Relaxed surfaces of SrAlZn (Pnma)

Miller indices refer to the conventional cell with roughly a = 7.8 Å, b = 4.7 Å, c = 8.1 Å. A slab's termination, or an adsorbate's site, needn't be the most stable one. Unless it was free, the lattice is the bulk crystal's, which may come from another functional.

A (101) slab (8 Al, 8 Sr and 8 Zn atoms), relaxed in RPBE:
24
Lattice="4.7494 0 0 0 11.3842 0 0 0 24.5572" pbc="T T F"
Sr 1.187 7.81 7.612
Sr 3.562 2.083 7.696
Zn 1.187 11.138 8.231
Al 3.562 5.501 8.259
Zn 1.187 4.357 8.833
Al 3.562 10.113 8.77
Zn 3.562 7.622 9.924
Al 1.187 1.814 9.951
Al 1.187 6.447 10.774
Zn 3.562 0.77 10.913
Sr 3.562 4.101 11.235
Sr 1.187 9.851 11.236
Sr 1.187 1.808 13.323
Sr 3.562 7.443 13.321
Zn 1.187 5.139 13.645
Al 3.562 10.846 13.783
Al 3.562 4.095 14.606
Zn 1.187 9.671 14.634
Zn 3.562 1.552 15.724
Al 1.187 7.18 15.787
Al 1.187 0.408 16.298
Zn 3.562 6.155 16.326
Sr 1.187 3.826 16.861
Sr 3.562 9.484 16.946

A (101) slab with H added as an adsorbate (16 Al, 1 H, 16 Sr and 16 Zn atoms), relaxed in RPBE with the first 24 atoms held:
49
Lattice="9.4987 0 0 0 11.3842 0 0 0 24.5572" pbc="T T F"
Sr 3.562 2.083 6.446
Sr 8.311 2.083 6.446
Sr 1.187 7.81 6.362
Sr 5.937 7.81 6.362
Al 3.562 5.501 7.009
Al 8.311 5.501 7.009
Zn 1.187 11.138 6.981
Zn 5.937 11.138 6.981
Al 3.562 10.113 7.52
Al 8.311 10.113 7.52
Zn 1.187 4.357 7.583
Zn 5.937 4.357 7.583
Al 1.187 1.814 8.701
Al 5.937 1.814 8.701
Zn 3.562 7.622 8.674
Zn 8.311 7.622 8.674
Al 1.187 6.447 9.524
Al 5.937 6.447 9.524
Zn 3.562 0.77 9.663
Zn 8.311 0.77 9.663
Sr 3.562 4.101 9.985
Sr 8.311 4.101 9.985
Sr 1.187 9.851 9.986
Sr 5.937 9.851 9.986
Sr 5.937 1.805 12.092
Sr 3.564 7.443 12.063
Sr 8.309 7.443 12.063
Sr 1.187 1.754 12.174
Zn 1.187 5.134 12.389
Zn 5.937 5.125 12.381
Al 3.585 10.827 12.453
Al 8.289 10.827 12.453
Zn 5.937 9.72 13.349
Zn 1.187 9.796 13.285
Al 3.572 4.103 13.361
Al 8.301 4.103 13.361
Al 1.187 7.27 14.528
Zn 3.588 1.554 14.559
Zn 8.284 1.554 14.558
Al 5.937 7.238 14.557
Al 5.936 0.426 15.09
Zn 3.568 6.224 15.066
Zn 8.306 6.224 15.067
Al 1.186 0.557 15.198
Sr 5.937 3.872 15.617
Sr 1.187 3.964 15.623
Sr 3.484 9.57 15.666
Sr 8.389 9.57 15.667
H 1.186 10.788 16.484

A (101) slab with H added as an adsorbate (16 Al, 1 H, 16 Sr and 16 Zn atoms), relaxed in RPBE with the first 24 atoms held:
49
Lattice="9.4987 0 0 0 11.3842 0 0 0 24.5572" pbc="T T F"
Sr 3.562 2.083 6.446
Sr 8.311 2.083 6.446
Sr 1.187 7.81 6.362
Sr 5.937 7.81 6.362
Al 3.562 5.501 7.009
Al 8.311 5.501 7.009
Zn 1.187 11.138 6.981
Zn 5.937 11.138 6.981
Al 3.562 10.113 7.52
Al 8.311 10.113 7.52
Zn 1.187 4.357 7.583
Zn 5.937 4.357 7.583
Al 1.187 1.814 8.701
Al 5.937 1.814 8.701
Zn 3.562 7.622 8.674
Zn 8.311 7.622 8.674
Al 1.187 6.447 9.524
Al 5.937 6.447 9.524
Zn 3.562 0.77 9.663
Zn 8.311 0.77 9.663
Sr 3.562 4.101 9.985
Sr 8.311 4.101 9.985
Sr 1.187 9.851 9.986
Sr 5.937 9.851 9.986
Sr 1.173 1.8 12.082
Sr 5.951 1.8 12.082
Sr 8.311 7.434 12.08
Sr 3.562 7.404 12.181
Zn 1.177 5.109 12.35
Zn 5.947 5.109 12.35
Al 3.562 10.838 12.526
Al 8.311 10.828 12.528
Al 3.562 4.141 13.26
Al 8.311 4.117 13.391
Zn 1.176 9.669 13.38
Zn 5.948 9.669 13.38
Zn 3.562 1.57 14.463
Zn 8.311 1.584 14.541
Al 1.184 7.159 14.573
Al 5.94 7.159 14.573
Al 1.177 0.439 15.056
Al 5.947 0.439 15.056
Zn 8.311 6.16 15.131
Zn 3.562 6.188 15.288
Sr 1.315 3.868 15.665
Sr 5.809 3.868 15.665
Sr 3.562 9.543 15.694
Sr 8.311 9.501 15.695
H 3.562 4.987 16.541

A (101) slab with H added as an adsorbate (16 Al, 1 H, 16 Sr and 16 Zn atoms), relaxed in RPBE with the first 24 atoms held:
49
Lattice="9.4987 0 0 0 11.3842 0 0 0 24.5572" pbc="T T F"
Sr 3.562 2.083 6.446
Sr 8.311 2.083 6.446
Sr 1.187 7.81 6.362
Sr 5.937 7.81 6.362
Al 3.562 5.501 7.009
Al 8.311 5.501 7.009
Zn 1.187 11.138 6.981
Zn 5.937 11.138 6.981
Al 3.562 10.113 7.52
Al 8.311 10.113 7.52
Zn 1.187 4.357 7.583
Zn 5.937 4.357 7.583
Al 1.187 1.814 8.701
Al 5.937 1.814 8.701
Zn 3.562 7.622 8.674
Zn 8.311 7.622 8.674
Al 1.187 6.447 9.524
Al 5.937 6.447 9.524
Zn 3.562 0.77 9.663
Zn 8.311 0.77 9.663
Sr 3.562 4.101 9.985
Sr 8.311 4.101 9.985
Sr 1.187 9.851 9.986
Sr 5.937 9.851 9.986
Sr 1.21 1.792 12.053
Sr 5.914 1.792 12.053
Sr 3.562 7.412 12.067
Sr 8.311 7.381 12.076
Zn 1.191 5.081 12.361
Zn 5.933 5.081 12.361
Al 3.562 10.785 12.627
Al 8.311 10.809 12.657
Al 3.562 4.107 13.277
Al 8.311 4.07 13.373
Zn 1.176 9.517 13.394
Zn 5.948 9.517 13.394
Zn 3.562 1.546 14.53
Zn 8.311 1.578 14.49
Al 1.18 7.037 14.567
Al 5.945 7.037 14.567
Al 1.071 0.269 14.904
Al 6.053 0.269 14.904
Zn 3.562 6.104 15.064
Zn 8.311 6.052 15.137
Sr 1.309 3.671 15.627
Sr 5.815 3.671 15.627
Sr 8.311 9.322 15.75
Sr 3.562 9.375 15.682
H 3.562 2.3 16.112

A (101) slab with N added as an adsorbate (16 Al, 1 N, 16 Sr and 16 Zn atoms), relaxed in RPBE with the first 24 atoms held:
49
Lattice="9.4987 0 0 0 11.3842 0 0 0 24.5572" pbc="T T F"
Sr 3.562 2.083 6.446
Sr 8.311 2.083 6.446
Sr 1.187 7.81 6.362
Sr 5.937 7.81 6.362
Al 3.562 5.501 7.009
Al 8.311 5.501 7.009
Zn 1.187 11.138 6.981
Zn 5.937 11.138 6.981
Al 3.562 10.113 7.52
Al 8.311 10.113 7.52
Zn 1.187 4.357 7.583
Zn 5.937 4.357 7.583
Al 1.187 1.814 8.701
Al 5.937 1.814 8.701
Zn 3.562 7.622 8.674
Zn 8.311 7.622 8.674
Al 1.187 6.447 9.524
Al 5.937 6.447 9.524
Zn 3.562 0.77 9.663
Zn 8.311 0.77 9.663
Sr 3.562 4.101 9.985
Sr 8.311 4.101 9.985
Sr 1.187 9.851 9.986
Sr 5.937 9.851 9.986
Sr 1.187 1.75 12.122
Sr 5.937 1.891 12.082
Sr 3.522 7.464 12.085
Sr 8.351 7.464 12.085
Zn 1.187 5.039 12.274
Zn 5.937 5.207 12.368
Al 3.625 10.877 12.435
Al 8.249 10.877 12.435
Zn 1.187 9.757 13.128
Zn 5.937 9.76 13.307
Al 3.533 4.179 13.372
Al 8.34 4.179 13.372
Zn 3.564 1.522 14.506
Zn 8.31 1.522 14.506
Al 5.937 7.223 14.488
Al 1.187 7.775 14.942
Al 5.937 0.526 15.044
Al 1.187 0.206 15.067
Zn 3.453 6.321 15.081
Zn 8.421 6.321 15.081
N 1.187 9.704 15.404
Sr 1.187 3.842 15.611
Sr 5.937 3.943 15.567
Sr 3.695 9.601 15.77
Sr 8.179 9.601 15.77

A (101) slab with N added as an adsorbate (16 Al, 1 N, 16 Sr and 16 Zn atoms), relaxed in RPBE with the first 24 atoms held:
49
Lattice="9.4987 0 0 0 11.3842 0 0 0 24.5572" pbc="T T F"
Sr 3.562 2.083 6.446
Sr 8.311 2.083 6.446
Sr 1.187 7.81 6.362
Sr 5.937 7.81 6.362
Al 3.562 5.501 7.009
Al 8.311 5.501 7.009
Zn 1.187 11.138 6.981
Zn 5.937 11.138 6.981
Al 3.562 10.113 7.52
Al 8.311 10.113 7.52
Zn 1.187 4.357 7.583
Zn 5.937 4.357 7.583
Al 1.187 1.814 8.701
Al 5.937 1.814 8.701
Zn 3.562 7.622 8.674
Zn 8.311 7.622 8.674
Al 1.187 6.447 9.524
Al 5.937 6.447 9.524
Zn 3.562 0.77 9.663
Zn 8.311 0.77 9.663
Sr 3.562 4.101 9.985
Sr 8.311 4.101 9.985
Sr 1.187 9.851 9.986
Sr 5.937 9.851 9.986
Sr 5.937 1.852 12.029
Sr 1.187 1.767 12.087
Sr 3.559 7.476 12.067
Sr 8.315 7.476 12.067
Zn 1.187 5.115 12.297
Zn 5.937 5.159 12.323
Al 3.62 10.849 12.517
Al 8.254 10.849 12.517
Al 3.555 4.158 13.323
Al 8.319 4.158 13.323
Zn 1.187 9.697 13.42
Zn 5.937 9.656 13.351
Zn 3.589 1.579 14.441
Zn 8.285 1.579 14.441
Al 1.187 7.082 14.497
Al 5.937 7.17 14.553
Al 5.937 0.417 14.961
Al 1.187 0.496 15.117
Zn 3.565 6.183 15.085
Zn 8.309 6.183 15.085
Sr 1.187 3.834 15.597
Sr 5.937 3.826 15.568
N 1.187 10.117 15.589
Sr 3.49 9.488 15.777
Sr 8.383 9.488 15.777

A (101) slab (16 Al, 16 Sr and 16 Zn atoms), relaxed in RPBE with the first 24 atoms held:
48
Lattice="9.4987 0 0 0 11.3842 0 0 0 24.5572" pbc="T T F"
Sr 3.562 2.083 6.446
Sr 8.311 2.083 6.446
Sr 1.187 7.81 6.362
Sr 5.937 7.81 6.362
Al 3.562 5.501 7.009
Al 8.311 5.501 7.009
Zn 1.187 11.138 6.981
Zn 5.937 11.138 6.981
Al 3.562 10.113 7.52
Al 8.311 10.113 7.52
Zn 1.187 4.357 7.583
Zn 5.937 4.357 7.583
Al 1.187 1.814 8.701
Al 5.937 1.814 8.701
Zn 3.562 7.622 8.674
Zn 8.311 7.622 8.674
Al 1.187 6.447 9.524
Al 5.937 6.447 9.524
Zn 3.562 0.77 9.663
Zn 8.311 0.77 9.663
Sr 3.562 4.101 9.985
Sr 8.311 4.101 9.985
Sr 1.187 9.851 9.986
Sr 5.937 9.851 9.986
Sr 1.187 1.799 12.079
Sr 5.937 1.801 12.077
Sr 3.56 7.441 12.067
Sr 8.313 7.441 12.067
Zn 1.187 5.109 12.364
Zn 5.937 5.124 12.363
Al 3.562 10.827 12.504
Al 8.311 10.827 12.504
Al 3.563 4.11 13.348
Al 8.31 4.11 13.348
Zn 1.187 9.688 13.363
Zn 5.937 9.689 13.362
Zn 3.563 1.538 14.508
Zn 8.31 1.538 14.508
Al 5.937 7.169 14.545
Al 1.187 7.17 14.558
Al 1.187 0.427 15.057
Al 5.937 0.425 15.055
Zn 3.562 6.171 15.082
Zn 8.311 6.171 15.082
Sr 1.187 3.824 15.603
Sr 5.937 3.823 15.604
Sr 3.564 9.496 15.673
Sr 8.309 9.496 15.673
